Relaxed structures: AgNbO3/PbHf0.75Ge0.25O3 on PbHf0.75Ge0.25O3(001)

Each layer is strained to the substrate's lattice, and an alloy is one ordered cell. In a superlattice, the layers' middles were held while the interfaces relaxed.

Bulk AgNbO3, strained in its (001) plane, started from a⁻a⁻c⁻ tilts (AgNbO3), relaxed in r2SCAN:
{"group": "C2/c", "cell": {"a": 9.621, "b": 5.718, "c": 5.718, "beta": 126.42}, "sites": [["Ag", "4e", 0, 0.2554, 0.75], ["Nb", "4d", 0.25, 0.25, 0.5], ["O", "4e", 0, 0.1849, 0.25], ["O", "8f", 0.2182, 0.4992, 0.719]]}

Bulk PbHf0.75Ge0.25O3, strained in its (001) plane, started from a⁻a⁻c⁻ tilts (PbHf0.75Ge0.25O3), relaxed in r2SCAN:
{"group": "P-1", "cell": {"a": 5.718, "b": 5.718, "c": 8.132, "alpha": 90.01, "beta": 90.3, "gamma": 90.0}, "sites": [["Ge", "1h", 0.5, 0.5, 0.5], ["Hf", "1a", 0, 0, 0], ["Hf", "1b", 0, 0, 0.5], ["Hf", "1e", 0.5, 0.5, 0], ["O", "2i", 0.0238, 0.9689, 0.2511], ["O", "2i", 0.1969, 0.3042, 0.0041], ["O", "2i", 0.2572, 0.7354, 0.5219], ["O", "2i", 0.2664, 0.2555, 0.4962], ["O", "2i", 0.3023, 0.8013, 0.9785], ["O", "2i", 0.475, 0.5279, 0.2619], ["Pb", "2i", 0.0129, 0.5041, 0.2568], ["Pb", "2i", 0.4971, 0.9955, 0.2613]]}

A superlattice of the two layers (11 Ag, 3 Ge, 10 Hf, 11 Nb, 72 O and 13 Pb atoms), relaxed in r2SCAN:
120
Lattice="5.718 0 0 0 5.718 0 0.0033 -0.1363 47.7183" pbc="T T T"
Nb 0.031 5.704 0.048
O 4.16 1.123 0.091
O 4.532 4.045 0.12
Ag 0.019 2.757 1.898
Ag 2.867 5.577 1.895
O 0.383 5.699 1.948
O 2.475 2.835 1.977
O 4.448 1.532 3.601
O 4.153 4.396 3.605
Nb 2.894 2.539 3.856
Nb 5.685 5.413 3.898
O 1.655 1.174 4.138
O 1.208 4.051 4.138
O 5.353 0.04 5.801
Ag 0.022 2.724 5.846
O 3.211 2.9 5.801
Ag 2.824 5.576 5.847
O 1.427 1.432 7.496
O 1.432 4.291 7.496
Nb 0 0 7.741
Nb 2.859 2.859 7.741
O 4.286 1.427 7.987
O 4.291 4.286 7.987
O 0.372 0.001 9.677
Ag 2.889 -0.001 9.677
O 2.487 2.86 9.677
Ag 5.688 2.858 9.677
O 4.286 1.427 11.366
O 4.291 4.286 11.366
Nb 5.718 0 11.612
Nb 2.859 2.859 11.612
O 1.427 1.432 11.858
O 1.432 4.291 11.858
Ag 2.829 0.001 13.548
O 5.346 -0.001 13.548
Ag 0.03 2.86 13.548
O 3.231 2.858 13.548
O 1.57 1.272 15.199
O 1.289 4.131 15.233
Nb 0.028 0.252 15.466
Nb 2.834 3.102 15.479
O 4.51 1.625 15.714
O 4.072 4.475 15.734
Ag 2.854 0.135 17.364
O 2.523 2.685 17.384
Ag 0.011 2.993 17.39
O 0.336 5.633 17.389
O 4.353 4.128 19.049
O 4.156 1.225 19.167
Nb 5.696 0.156 19.319
Nb 2.87 3.037 19.324
O 1.556 4.345 19.479
O 1.268 1.487 19.603
O 5.457 5.459 21.221
O 3.163 2.789 21.259
Pb 2.832 0.216 21.401
Ag 0.004 2.943 21.405
O 1.226 1.616 23.018
Hf 5.715 -0.02 23.287
O 1.727 4.55 23.297
O 3.997 1.106 23.43
Hf 2.856 2.87 23.376
O 4.539 4.011 23.6
O 0.205 0.038 25.35
Pb 2.84 0.052 25.408
O 2.738 2.663 25.477
Pb 5.62 2.926 25.488
O 4.252 4.171 27.19
Hf 0.031 0.007 27.38
O 4.263 1.464 27.371
Ge 2.851 2.822 27.399
O 1.484 4.156 27.439
O 1.534 1.422 27.585
O 3.048 2.948 29.327
Pb 5.662 2.893 29.337
O 5.541 5.49 29.407
Pb 2.887 5.629 29.375
O 1.137 1.677 31.279
O 1.741 4.54 31.423
Hf 5.719 -0.052 31.454
O 3.979 1.073 31.486
Hf 2.86 2.807 31.454
O 4.583 3.936 31.629
Pb 2.837 0.01 33.542
O 0.178 0.075 33.496
O 2.702 2.651 33.584
Pb 0.027 2.779 33.579
O 4.207 4.175 35.342
Hf 5.72 -0.073 35.52
O 4.259 1.45 35.491
Ge 2.861 2.786 35.52
O 1.463 4.121 35.549
O 1.515 1.396 35.699
Pb 5.694 2.793 37.461
O 3.019 2.92 37.456
O 5.543 5.496 37.544
Pb 2.884 5.561 37.499
O 1.163 1.597 39.434
O 1.737 4.476 39.5
Hf 0.011 -0.094 39.592
Hf 2.853 2.768 39.586
O 3.995 1.025 39.655
O 4.594 3.869 39.731
O 0.178 5.499 41.65
Pb 2.854 0.036 41.695
O 2.729 2.622 41.728
Pb 5.671 2.884 41.716
O 4.231 1.299 43.542
O 4.266 4.032 43.522
Hf 0.012 -0.097 43.681
Ge 2.876 2.729 43.663
O 1.535 1.285 43.793
O 1.489 4.03 43.798
Pb 2.872 -0.008 45.622
O 3.084 2.623 45.57
Pb 0.023 2.894 45.636
O 5.494 5.429 45.718
O 1.302 1.281 47.405
O 1.528 4.222 47.406
Hf 2.878 2.711 47.688
